Relaxed structures from a DFT study of interstitial C at the coincidence interface of tetragonal MoSi2(110) with Ti(0001)

They can include metastable forms and reference structures, such as a clean host or a free molecule. Learned potentials proposed many of the starting structures, and made any amorphous part.

A slab (CMo24Si48Ti36, net moment 7.7 μB), relaxed in r2SCAN with the first 21 atoms held:
109
Lattice="9.0347 0 0 4.4959 7.8367 0 0 0 33.43" pbc="T T F"
Ti 10.516 4.363 13.016
Ti 2.945 1.771 13.257
Ti 9.066 1.794 13.306
Ti 4.446 4.381 13.315
Ti 7.566 4.384 13.306
Ti 8.995 6.923 13.257
Ti 12.007 6.926 13.315
Ti 5.987 1.74 13.469
Ti 5.987 6.973 13.479
Si 1.507 1.672 15.484
Si 3.769 3 15.485
Si 8.193 3.018 15.507
Si 3.794 5.703 15.51
Si 8.194 5.725 15.484
Si 10.472 7.026 15.485
Mo 10.506 4.357 15.568
Mo 3.746 0.442 15.699
Mo 8.253 0.444 15.681
Mo 5.991 4.351 15.681
Si 5.982 1.737 15.907
Si 6.004 6.983 15.912
C 6.008 1.74 6.102
Ti 7.679 2.683 6.41
Ti 10.542 7.658 6.406
Ti 1.508 2.52 6.526
Ti 4.361 2.704 6.526
Ti 3.086 5.264 6.525
Ti 3.038 0.011 6.6
Ti 6.014 5.207 6.593
Ti 8.938 5.271 6.654
Ti 4.516 7.833 6.701
Ti 6.063 1.702 8.562
Ti 10.592 4.318 8.615
Ti 2.955 1.703 8.754
Ti 8.98 1.819 8.755
Ti 7.439 4.278 8.763
Ti 4.513 4.412 8.757
Ti 6.076 6.914 8.751
Ti 11.94 6.962 8.751
Ti 9.044 7.06 8.762
Ti 9.016 5.224 10.944
Ti 4.573 2.591 11.039
Ti 10.519 2.626 10.989
Ti 12.032 5.243 11.004
Ti 6.027 0.095 11.071
Ti 7.439 2.584 11.087
Ti 6.007 5.314 11.128
Ti 4.563 7.807 11.081
Ti 7.424 7.799 11.107
Si 9.395 3.713 17.79
Si 11.621 5.003 17.791
Si 4.844 1.078 17.946
Si 9.387 1.099 17.863
Mo 2.608 2.402 17.864
Mo 7.15 2.413 17.922
Si 4.858 3.709 17.862
Si 7.123 5.008 17.863
Mo 4.833 6.304 17.922
Mo 9.376 6.316 17.864
Si 7.14 7.64 17.948
Si 11.629 7.617 17.863
Si 1.49 1.76 20.129
Si 3.72 3.051 20.129
Mo 10.509 4.358 20.135
Si 8.262 5.665 20.129
Si 10.493 6.957 20.129
Mo 3.744 0.44 20.165
Mo 8.261 0.439 20.151
Si 6.014 1.755 20.161
Si 8.256 3.053 20.151
Mo 5.991 4.358 20.151
Si 3.727 5.663 20.151
Si 5.968 6.961 20.161
Si 4.866 1.089 22.416
Si 9.381 1.089 22.405
Mo 2.609 2.398 22.405
Mo 7.129 2.4 22.41
Si 4.871 3.709 22.405
Si 9.393 3.711 22.402
Si 7.112 5.006 22.405
Si 11.625 5.004 22.402
Mo 4.854 6.315 22.41
Mo 9.374 6.317 22.405
Si 7.117 7.626 22.416
Si 11.637 7.626 22.405
Mo 3.744 0.439 24.655
Mo 8.261 0.439 24.653
Si 1.498 1.755 24.689
Si 6.016 1.755 24.692
Si 3.72 3.042 24.689
Si 8.239 3.042 24.69
Mo 5.992 4.357 24.653
Mo 10.509 4.357 24.652
Si 3.744 5.672 24.69
Si 8.263 5.672 24.689
Si 5.967 6.959 24.692
Si 10.486 6.959 24.689
Mo 2.609 2.398 26.846
Mo 7.127 2.398 26.847
Mo 4.857 6.316 26.847
Mo 9.374 6.316 26.846
Si 4.844 1.075 26.925
Si 9.361 1.075 26.923
Si 4.892 3.72 26.923
Si 9.41 3.72 26.924
Si 7.091 4.994 26.923
Si 11.608 4.994 26.923
Si 7.14 7.638 26.925
Si 11.657 7.638 26.923

A slab (CMo24Si48Ti36, net moment 7.7 μB), relaxed in r2SCAN with the first 21 atoms held:
109
Lattice="9.0347 0 0 4.4959 7.8367 0 0 0 33.43" pbc="T T F"
Ti 10.516 4.363 13.016
Ti 2.945 1.771 13.257
Ti 9.066 1.794 13.306
Ti 4.446 4.381 13.315
Ti 7.566 4.384 13.306
Ti 8.995 6.923 13.257
Ti 12.007 6.926 13.315
Ti 5.987 1.74 13.469
Ti 5.987 6.973 13.479
Si 1.507 1.672 15.484
Si 3.769 3 15.485
Si 8.193 3.018 15.507
Si 3.794 5.703 15.51
Si 8.194 5.725 15.484
Si 10.472 7.026 15.485
Mo 10.506 4.357 15.568
Mo 3.746 0.442 15.699
Mo 8.253 0.444 15.681
Mo 5.991 4.351 15.681
Si 5.982 1.737 15.907
Si 6.004 6.983 15.912
C 4.511 6.233 5.513
Ti 3.035 5.271 6.362
Ti 5.973 5.265 6.393
Ti 2.972 0.017 6.522
Ti 6.053 0.015 6.519
Ti 1.528 2.629 6.53
Ti 7.489 2.642 6.526
Ti 4.504 2.558 6.685
Ti 9.003 5.276 6.691
Ti 4.495 7.812 6.652
Ti 2.913 1.689 8.739
Ti 8.996 1.872 8.708
Ti 7.401 4.3 8.723
Ti 10.624 4.329 8.673
Ti 4.5 4.435 8.682
Ti 11.906 6.927 8.745
Ti 9.014 7.133 8.706
Ti 6.108 1.702 8.753
Ti 6.107 6.906 8.761
Ti 8.992 5.267 10.918
Ti 0.046 0.005 11.026
Ti 4.542 2.626 11.049
Ti 10.502 2.603 11.002
Ti 3.041 5.239 11
Ti 6.013 0.056 11.11
Ti 7.489 2.601 11.125
Ti 5.99 5.282 11.098
Ti 7.443 7.803 11.101
Si 9.394 3.714 17.791
Si 11.621 5.003 17.791
Si 4.844 1.078 17.946
Si 9.387 1.1 17.863
Mo 2.608 2.402 17.864
Mo 7.15 2.413 17.922
Si 4.858 3.71 17.862
Si 7.124 5.008 17.863
Mo 4.833 6.305 17.922
Mo 9.376 6.316 17.864
Si 7.14 7.64 17.948
Si 11.629 7.617 17.863
Si 1.489 1.76 20.129
Si 3.72 3.052 20.129
Mo 10.508 4.359 20.135
Si 8.262 5.666 20.13
Si 10.493 6.957 20.129
Mo 3.743 0.441 20.165
Mo 8.261 0.44 20.151
Si 6.014 1.756 20.161
Si 8.255 3.054 20.151
Mo 5.991 4.359 20.15
Si 3.727 5.664 20.152
Si 5.968 6.962 20.161
Si 4.865 1.091 22.416
Si 9.38 1.09 22.405
Mo 2.608 2.4 22.405
Mo 7.128 2.401 22.41
Si 4.87 3.711 22.405
Si 9.392 3.713 22.402
Si 7.112 5.007 22.405
Si 11.624 5.005 22.402
Mo 4.854 6.317 22.41
Mo 9.373 6.318 22.405
Si 7.117 7.627 22.416
Si 11.636 7.628 22.405
Mo 3.743 0.441 24.655
Mo 8.26 0.441 24.653
Si 1.497 1.757 24.689
Si 6.016 1.757 24.692
Si 3.719 3.044 24.689
Si 8.238 3.044 24.69
Mo 5.991 4.359 24.653
Mo 10.508 4.359 24.652
Si 3.744 5.674 24.69
Si 8.262 5.674 24.689
Si 5.966 6.961 24.692
Si 10.485 6.962 24.689
Mo 2.608 2.4 26.846
Mo 7.126 2.4 26.847
Mo 4.855 6.318 26.847
Mo 9.373 6.318 26.846
Si 4.843 1.078 26.925
Si 9.36 1.078 26.923
Si 4.891 3.722 26.923
Si 9.409 3.723 26.924
Si 7.09 4.996 26.923
Si 11.607 4.996 26.924
Si 7.139 7.641 26.925
Si 11.656 7.641 26.923

A slab (CMo24Si48Ti36, net moment 8.5 μB), relaxed in r2SCAN with the first 21 atoms held:
109
Lattice="9.0347 0 0 4.4959 7.8367 0 0 0 33.43" pbc="T T F"
Ti 10.516 4.363 13.016
Ti 2.945 1.771 13.257
Ti 9.066 1.794 13.306
Ti 4.446 4.381 13.315
Ti 7.566 4.384 13.306
Ti 8.995 6.923 13.257
Ti 12.007 6.926 13.315
Ti 5.987 1.74 13.469
Ti 5.987 6.973 13.479
Si 1.507 1.672 15.484
Si 3.769 3 15.485
Si 8.193 3.018 15.507
Si 3.794 5.703 15.51
Si 8.194 5.725 15.484
Si 10.472 7.026 15.485
Mo 10.506 4.357 15.568
Mo 3.746 0.442 15.699
Mo 8.253 0.444 15.681
Mo 5.991 4.351 15.681
Si 5.982 1.737 15.907
Si 6.004 6.983 15.912
C 3.021 2.367 6.299
Ti 3.033 0.276 6.374
Ti 7.54 2.343 6.513
Ti 4.984 2.681 6.517
Ti 10.093 2.622 6.643
Ti 3.01 4.557 6.612
Ti 9.031 5.35 6.568
Ti 6.072 5.383 6.598
Ti 4.5 7.738 6.559
Ti 10.518 7.764 6.632
Ti 3.069 2.005 8.519
Ti 7.54 4.162 8.612
Ti 12.059 6.815 8.643
Ti 6.096 7.131 8.714
Ti 8.884 7.076 8.712
Ti 6.054 1.683 8.847
Ti 4.635 4.406 8.791
Ti 10.441 4.45 8.775
Ti 8.868 1.586 8.854
Ti 1.512 2.561 10.945
Ti 3.041 5.238 11.005
Ti 8.925 5.26 10.987
Ti 2.95 0.077 11.058
Ti 4.525 2.564 11.076
Ti 7.462 2.676 11.12
Ti 6.084 5.311 11.081
Ti 4.508 7.743 11.11
Ti 10.595 7.821 11.073
Si 9.394 3.714 17.79
Si 11.622 5.004 17.792
Si 4.844 1.079 17.945
Si 9.386 1.1 17.862
Mo 2.607 2.403 17.864
Mo 7.149 2.414 17.922
Si 4.858 3.71 17.861
Si 7.123 5.008 17.863
Mo 4.833 6.305 17.922
Mo 9.376 6.317 17.864
Si 7.14 7.641 17.948
Si 11.629 7.618 17.863
Si 1.489 1.761 20.129
Si 3.72 3.053 20.128
Mo 10.508 4.359 20.135
Si 8.262 5.666 20.129
Si 10.493 6.958 20.129
Mo 3.743 0.441 20.165
Mo 8.26 0.441 20.151
Si 6.014 1.756 20.161
Si 8.255 3.054 20.15
Mo 5.99 4.359 20.15
Si 3.726 5.664 20.151
Si 5.968 6.963 20.161
Si 4.865 1.091 22.416
Si 9.38 1.091 22.405
Mo 2.608 2.4 22.405
Mo 7.128 2.402 22.409
Si 4.87 3.711 22.405
Si 9.392 3.713 22.401
Si 7.112 5.007 22.405
Si 11.624 5.005 22.401
Mo 4.853 6.317 22.41
Mo 9.373 6.319 22.405
Si 7.116 7.628 22.416
Si 11.636 7.628 22.405
Mo 3.743 0.441 24.655
Mo 8.26 0.441 24.653
Si 1.497 1.757 24.689
Si 6.016 1.757 24.692
Si 3.719 3.044 24.689
Si 8.238 3.044 24.69
Mo 5.991 4.359 24.653
Mo 10.508 4.359 24.652
Si 3.743 5.674 24.69
Si 8.262 5.675 24.689
Si 5.966 6.961 24.692
Si 10.485 6.962 24.689
Mo 2.608 2.4 26.845
Mo 7.126 2.401 26.847
Mo 4.856 6.318 26.847
Mo 9.374 6.318 26.845
Si 4.843 1.078 26.925
Si 9.36 1.078 26.923
Si 4.891 3.722 26.923
Si 9.409 3.723 26.924
Si 7.09 4.996 26.923
Si 11.607 4.996 26.923
Si 7.139 7.641 26.925
Si 11.656 7.641 26.923

A slab (CMo24Si48Ti36, net moment 10 μB), relaxed in r2SCAN with the first 21 atoms held:
109
Lattice="9.0347 0 0 4.4959 7.8367 0 0 0 33.43" pbc="T T F"
Ti 10.516 4.363 13.016
Ti 2.945 1.771 13.257
Ti 9.066 1.794 13.306
Ti 4.446 4.381 13.315
Ti 7.566 4.384 13.306
Ti 8.995 6.923 13.257
Ti 12.007 6.926 13.315
Ti 5.987 1.74 13.469
Ti 5.987 6.973 13.479
Si 1.507 1.672 15.484
Si 3.769 3 15.485
Si 8.193 3.018 15.507
Si 3.794 5.703 15.51
Si 8.194 5.725 15.484
Si 10.472 7.026 15.485
Mo 10.506 4.357 15.568
Mo 3.746 0.442 15.699
Mo 8.253 0.444 15.681
Mo 5.991 4.351 15.681
Si 5.982 1.737 15.907
Si 6.004 6.983 15.912
Ti 3.003 0.005 6.516
Ti 6.014 0.011 6.55
Ti 4.506 2.621 6.547
Ti 7.514 2.618 6.513
Ti 12.033 5.236 6.508
Ti 9.029 0.01 6.551
Ti 10.523 2.609 6.56
Ti 6 5.234 6.554
Ti 9.003 5.239 6.557
Ti 3.016 1.716 8.69
Ti 8.97 1.749 8.7
Ti 6.026 1.761 8.712
Ti 7.485 4.318 8.695
Ti 4.482 4.362 8.692
Ti 10.544 4.378 8.663
Ti 6.007 6.983 8.716
Ti 8.985 7.004 8.693
Ti 12.014 6.962 8.688
Ti 1.487 2.593 10.976
Ti 8.983 5.245 10.977
Ti 3.027 5.259 11.003
Ti 6.027 0.049 11.084
Ti 4.54 2.612 11.084
Ti 7.479 2.605 11.107
Ti 6.004 5.292 11.096
Ti 4.537 7.819 11.096
Ti 7.44 7.815 11.078
Si 9.394 3.714 17.792
Si 11.621 5.004 17.792
Si 4.845 1.079 17.947
Si 9.387 1.1 17.864
Mo 2.608 2.403 17.862
Mo 7.15 2.414 17.921
Si 4.858 3.71 17.864
Si 7.124 5.008 17.864
Mo 4.833 6.305 17.92
Mo 9.376 6.317 17.861
Si 7.14 7.641 17.949
Si 11.629 7.618 17.864
Mo 8.262 0.441 20.147
Si 1.489 1.762 20.132
Si 3.719 3.053 20.132
Mo 5.991 4.36 20.149
Mo 10.508 4.361 20.131
Si 8.263 5.667 20.13
Si 10.494 6.959 20.128
Mo 3.744 0.442 20.164
Si 6.015 1.757 20.164
Si 8.257 3.055 20.152
Si 3.726 5.664 20.151
Si 5.969 6.963 20.161
Si 4.867 1.096 22.419
Si 9.381 1.091 22.41
Mo 2.605 2.401 22.404
Mo 7.134 2.404 22.409
Si 4.87 3.709 22.409
Si 9.394 3.715 22.407
Si 7.113 5.006 22.403
Si 11.621 5.005 22.403
Mo 4.854 6.317 22.405
Mo 9.374 6.322 22.4
Si 7.117 7.632 22.413
Si 11.641 7.632 22.406
Mo 3.745 0.453 24.647
Mo 5.991 4.352 24.645
Mo 8.267 0.433 24.657
Si 1.49 1.754 24.703
Si 6.022 1.755 24.7
Si 3.715 3.05 24.698
Si 8.248 3.052 24.704
Mo 10.504 4.371 24.657
Si 3.735 5.662 24.672
Si 8.257 5.684 24.674
Si 5.974 6.957 24.677
Si 10.496 6.978 24.67
Mo 4.85 6.24 26.817
Mo 9.382 6.401 26.816
Si 4.834 1.158 26.91
Mo 2.532 2.377 26.868
Mo 7.205 2.428 26.869
Si 4.902 3.647 26.909
Si 7.083 5.037 26.92
Si 11.609 5.052 26.942
Si 7.149 7.605 26.922
Si 11.657 7.589 26.94
Si 9.394 0.82 26.998
Si 9.377 3.986 26.999
C 9.385 2.403 27.807
